Relaxed crystal structures

MoSi2 (P6422), relaxed in r2SCAN:
{"group": "P6_422", "cell": {"a": 4.584, "c": 6.577}, "sites": [["Mo", "3c", 0.5, 0, 0], ["Si", "6i", 0.1639, 0.3278, 0]]}

NiBe2 (P6422), relaxed in r2SCAN:
{"group": "P6_422", "cell": {"a": 3.958, "c": 5.654}, "sites": [["Ni", "3c", 0.5, 0, 0], ["Be", "6i", 0.1695, 0.339, 0]]}

TcAl2 (P6422), relaxed in r2SCAN:
{"group": "P6_422", "cell": {"a": 4.716, "c": 6.655}, "sites": [["Tc", "3c", 0.5, 0, 0], ["Al", "6i", 0.169, 0.338, 0]]}

CoBe2 (P6422), relaxed in r2SCAN:
{"group": "P6_422", "cell": {"a": 3.91, "c": 5.694}, "sites": [["Co", "3c", 0.5, 0, 0], ["Be", "6i", 0.17, 0.34, 0]]}

Ni2Al (P6422), relaxed in r2SCAN:
{"group": "P6_422", "cell": {"a": 4.342, "c": 6.277}, "sites": [["Al", "3c", 0.5, 0, 0], ["Ni", "6i", 0.1676, 0.3352, 0]]}

CrSi2 (P6422), relaxed in r2SCAN:
{"group": "P6_422", "cell": {"a": 4.365, "c": 6.314}, "sites": [["Cr", "3c", 0.5, 0, 0], ["Si", "6i", 0.1661, 0.3322, 0]]}
